Relaxed structures: P3121 Se(10-10) on I-42d CuGaS2(101)

3 cells of Se(10-10) on 2 of CuGaS2(101), with [1-213] along [11-1]; the film is strained by −0.4% and −4.0% in the plane and +3.7% along its normal. The learned potential PET-MAD placed the film on the substrate, for up to three pairs of terminations. DFT then relaxed up to 6 Å on each side of the interface, with the rest of the substrate held and the rest of the film rigid, and the same atoms of each slab alone.

The interface (Cu20Ga20S40Se54), relaxed in r2SCAN+rVV10:
134
Lattice="-2.6528 5.8653 0 -7.9583 -5.8653 0 0 0 60.48" pbc="T T F"
S -9.284 -0.834 7.287
S -3.979 -0.834 7.287
S -6.692 -3.13 8.275
S -4.04 2.735 8.275
Ga -8.339 0.771 8.413
Ga -3.034 0.771 8.413
Ga -5.313 -1.472 8.967
Ga -2.661 4.394 8.967
S -6.557 0.371 9.696
S -1.252 0.371 9.696
Cu -7.859 -3.69 10.156
Cu -5.207 2.175 10.156
S -9.297 -1.992 10.797
S -3.992 -1.992 10.797
Cu -7.992 -0.219 11.378
Cu -2.686 -0.22 11.378
S -6.631 -4.296 11.99
S -3.979 1.569 11.99
Ga -5.306 -2.533 12.579
Ga -2.653 3.332 12.579
S -6.634 -0.767 13.171
S -1.329 -0.767 13.171
Ga -7.958 -4.866 13.762
Ga -5.306 0.999 13.762
S -6.632 2.767 14.356
S -1.326 2.767 14.356
Cu -7.958 -1.333 14.945
Cu -2.653 -1.333 14.945
S -9.282 0.433 15.537
S -3.977 0.433 15.537
Cu -5.306 -3.666 16.128
Cu -2.653 2.199 16.128
S -6.632 -1.901 16.718
S -3.979 3.964 16.718
Ga -5.306 -0.134 17.311
Ga -2.653 5.732 17.311
S -6.634 1.633 17.903
S -1.329 1.633 17.903
Ga -7.958 -2.466 18.494
Ga -5.306 3.399 18.494
S -9.285 -0.699 19.088
S -3.979 -0.699 19.088
Cu -7.958 1.066 19.677
Cu -2.653 1.066 19.677
S -6.629 -3.033 20.269
S -3.977 2.832 20.269
Cu -5.306 -1.267 20.86
Cu -2.653 4.599 20.86
S -6.632 0.499 21.449
S -1.326 0.499 21.449
Ga -7.958 -3.599 22.043
Ga -5.306 2.266 22.043
S -9.287 -1.833 22.635
S -3.982 -1.833 22.635
Ga -7.958 -0.067 23.226
Ga -2.653 -0.067 23.226
S -6.632 -4.165 23.82
S -3.979 1.701 23.82
Cu -5.306 -2.4 24.409
Cu -2.653 3.466 24.409
S -6.634 -0.647 25.002
S -1.318 -0.629 24.997
Cu -7.944 -4.738 25.606
Cu -5.286 1.1 25.59
S -6.604 2.885 26.131
S -1.336 2.88 26.183
Ga -7.966 -1.232 26.769
Ga -2.645 -1.229 26.762
S -3.975 0.538 27.363
S -9.239 0.573 27.358
Ga -5.19 -3.547 27.954
Ga -2.592 2.272 28.016
S -6.569 -1.762 28.533
S -3.935 4.093 28.523
Cu -0.272 0.249 28.786
Cu -5.477 0.202 28.993
Cu -7.899 -2.99 29.721
S -6.808 1.777 29.835
S -1.637 1.58 29.92
Cu -5.234 3.26 30.114
Se -4.597 0.029 31.492
Se -6.534 -3.86 31.813
Se -2.427 4.574 31.958
Se -4.517 3.465 32.355
Se -6.661 -0.564 32.582
Se -8.468 -4.195 33.158
Se -3.14 -0.636 33.278
Se -7.414 1.507 33.406
Se -9.159 -2.04 33.837
Se -5.436 -1.642 35.777
Se -9.809 0.468 35.8
Se -3.691 2.264 35.786
Se -1.304 -0.293 36.619
Se -7.533 -2.301 36.683
Se -5.775 1.593 36.677
Se -3.974 -2.216 37.55
Se -8.395 -0.261 37.55
Se -2.205 1.694 37.55
Se -6.313 -3.522 39.656
Se -4.545 0.388 39.656
Se -2.776 4.298 39.656
Se -8.384 -4.222 40.54
Se -6.616 -0.312 40.54
Se -4.847 3.599 40.54
Se -9.28 -2.216 41.421
Se -3.09 -0.261 41.421
Se -7.511 1.694 41.421
Se -5.429 -1.567 43.527
Se -9.85 0.388 43.527
Se -3.66 2.343 43.527
Se -7.5 -2.267 44.411
Se -1.31 -0.312 44.411
Se -5.731 1.643 44.411
Se -3.974 -2.216 45.292
Se -8.395 -0.261 45.292
Se -2.205 1.694 45.292
Se -6.313 -3.522 47.398
Se -4.545 0.388 47.398
Se -2.776 4.298 47.398
Se -8.384 -4.222 48.282
Se -6.616 -0.312 48.282
Se -4.847 3.599 48.282
Se -9.281 -2.214 49.148
Se -3.092 -0.259 49.148
Se -7.513 1.697 49.148
Se -5.556 -1.496 51.415
Se -9.977 0.46 51.415
Se -3.787 2.415 51.415
Se -7.62 -2.178 52.343
Se -1.43 -0.223 52.343
Se -5.851 1.732 52.343
Se -4.105 -2.135 53.162
Se -8.527 -0.18 53.162
Se -2.337 1.776 53.162

The strained slab of P3121 Se(10-10) alone (Se54), relaxed in r2SCAN+rVV10:
54
Lattice="-2.6528 5.8653 0 -7.9583 -5.8653 0 0 0 34.56" pbc="T T F"
Se -6.211 -3.696 6.611
Se -4.439 0.215 6.611
Se -2.668 4.128 6.612
Se -8.301 -4.354 7.473
Se -6.53 -0.445 7.47
Se -4.759 3.466 7.471
Se -9.185 -2.34 8.374
Se -2.996 -0.388 8.371
Se -7.419 1.568 8.37
Se -5.436 -1.629 10.584
Se -9.856 0.327 10.584
Se -3.667 2.282 10.584
Se -7.526 -2.318 11.472
Se -1.336 -0.362 11.471
Se -5.758 1.593 11.471
Se -3.979 -2.24 12.352
Se -8.401 -0.285 12.352
Se -2.211 1.67 12.352
Se -6.319 -3.546 14.457
Se -4.55 0.364 14.457
Se -2.782 4.274 14.457
Se -8.39 -4.246 15.341
Se -6.621 -0.336 15.341
Se -4.853 3.574 15.341
Se -9.285 -2.24 16.223
Se -3.095 -0.285 16.223
Se -7.516 1.67 16.223
Se -5.434 -1.591 18.328
Se -9.856 0.364 18.328
Se -3.666 2.319 18.328
Se -7.505 -2.291 19.212
Se -1.316 -0.336 19.212
Se -5.737 1.619 19.212
Se -3.979 -2.24 20.094
Se -8.401 -0.285 20.094
Se -2.211 1.67 20.094
Se -6.319 -3.546 22.2
Se -4.55 0.364 22.2
Se -2.782 4.274 22.2
Se -8.39 -4.246 23.084
Se -6.621 -0.336 23.084
Se -4.853 3.574 23.084
Se -9.287 -2.238 23.95
Se -3.097 -0.283 23.95
Se -7.518 1.672 23.95
Se -5.561 -1.52 26.216
Se -9.982 0.435 26.216
Se -3.792 2.39 26.216
Se -7.625 -2.202 27.145
Se -1.435 -0.247 27.145
Se -5.856 1.708 27.145
Se -4.111 -2.159 27.964
Se -8.532 -0.204 27.964
Se -2.342 1.751 27.964

The interface (Cu20Ga20S40Se54), relaxed in r2SCAN+rVV10:
134
Lattice="-2.6528 5.8653 0 -7.9583 -5.8653 0 0 0 60.48" pbc="T T F"
S -6.952 1.563 7.168
S -1.647 1.563 7.168
Cu -8.031 -5.598 7.722
Cu -5.378 0.267 7.722
Cu -8.263 -3.011 8.374
Cu -5.611 2.854 8.374
S -9.19 -0.915 8.674
S -3.884 -0.915 8.674
Ga -7.873 0.956 9.125
Ga -2.568 0.956 9.125
S -6.598 -3.18 9.831
S -3.945 2.685 9.831
Ga -5.313 -1.379 10.42
Ga -2.66 4.486 10.42
S -6.64 0.38 11.004
S -1.335 0.38 11.004
Cu -7.958 -3.727 11.582
Cu -5.305 2.138 11.582
S -9.282 -1.967 12.181
S -3.977 -1.967 12.181
Cu -7.958 -0.2 12.773
Cu -2.653 -0.2 12.773
S -6.632 -4.301 13.362
S -3.979 1.565 13.362
Ga -5.306 -2.533 13.955
Ga -2.653 3.332 13.955
S -6.634 -0.767 14.547
S -1.329 -0.767 14.547
Ga -7.958 -4.866 15.138
Ga -5.306 0.999 15.138
S -6.632 2.767 15.732
S -1.326 2.767 15.732
Cu -7.958 -1.333 16.321
Cu -2.653 -1.333 16.321
S -9.282 0.433 16.913
S -3.977 0.433 16.913
Cu -5.306 -3.666 17.504
Cu -2.653 2.199 17.504
S -6.632 -1.901 18.094
S -3.979 3.964 18.094
Ga -5.306 -0.134 18.687
Ga -2.653 5.732 18.687
S -6.634 1.633 19.279
S -1.329 1.633 19.279
Ga -7.958 -2.466 19.87
Ga -5.306 3.399 19.87
S -9.285 -0.699 20.464
S -3.979 -0.699 20.464
Cu -7.958 1.066 21.053
Cu -2.653 1.066 21.053
S -6.629 -3.033 21.645
S -3.977 2.832 21.645
Cu -5.306 -1.267 22.236
Cu -2.653 4.599 22.236
S -6.632 0.499 22.826
S -1.326 0.499 22.826
Ga -7.958 -3.599 23.419
Ga -5.306 2.266 23.419
S -9.287 -1.833 24.011
S -3.982 -1.833 24.011
Ga -7.954 -0.067 24.6
Ga -2.639 -0.075 24.606
S -6.631 -4.175 25.198
S -3.968 1.692 25.194
Cu -5.306 -2.399 25.787
Cu -2.633 3.454 25.814
S -6.633 -0.631 26.362
S -1.32 -0.64 26.379
Cu -7.878 -4.809 27.022
Cu -5.255 1.088 27.001
S -9.176 -2.981 27.516
S -6.582 2.877 27.503
Ga -2.65 -1.169 28.185
Ga -7.932 -1.128 28.195
S -4.025 0.513 28.834
Ga -2.99 2.465 28.794
S -9.32 0.535 28.882
Ga -5.5 -3.433 29.054
S -6.526 -1.648 29.853
S -4.008 4.048 29.896
Se -4.452 -3.255 31.734
Se -8.954 -1.383 32.017
Se -2.415 0.938 32.024
Se -6.509 -3.975 32.75
Se -4.515 0.044 32.66
Se -2.987 4.085 33.21
Se -5.625 1.9 33.486
Se -7.289 -1.917 33.617
Se -1.073 0.363 33.896
Se -3.516 -1.12 35.89
Se -7.928 0.817 35.879
Se -1.702 2.893 35.901
Se -3.812 2.148 36.715
Se -5.599 -1.806 36.774
Se -10.026 0.153 36.771
Se -8.232 -3.676 37.651
Se -6.464 0.234 37.651
Se -4.696 4.144 37.651
Se -4.382 -3.027 39.757
Se -8.803 -1.072 39.757
Se -2.613 0.883 39.757
Se -6.453 -3.727 40.641
Se -4.685 0.183 40.641
Se -2.916 4.094 40.641
Se -7.348 -1.721 41.522
Se -1.159 0.234 41.522
Se -5.58 2.189 41.522
Se -3.498 -1.072 43.628
Se -7.919 0.883 43.628
Se -1.729 2.838 43.628
Se -5.569 -1.772 44.512
Se -9.99 0.183 44.512
Se -3.8 2.139 44.512
Se -8.232 -3.676 45.393
Se -6.464 0.234 45.393
Se -4.696 4.144 45.393
Se -4.382 -3.027 47.499
Se -8.803 -1.072 47.499
Se -2.613 0.883 47.499
Se -6.453 -3.727 48.383
Se -4.685 0.183 48.383
Se -2.916 4.094 48.383
Se -7.35 -1.719 49.249
Se -1.16 0.236 49.249
Se -5.582 2.192 49.249
Se -3.624 -1.001 51.516
Se -8.046 0.954 51.516
Se -1.856 2.91 51.516
Se -5.688 -1.683 52.444
Se -10.11 0.272 52.444
Se -3.92 2.228 52.444
Se -8.364 -3.595 53.263
Se -6.595 0.315 53.263
Se -4.827 4.226 53.263
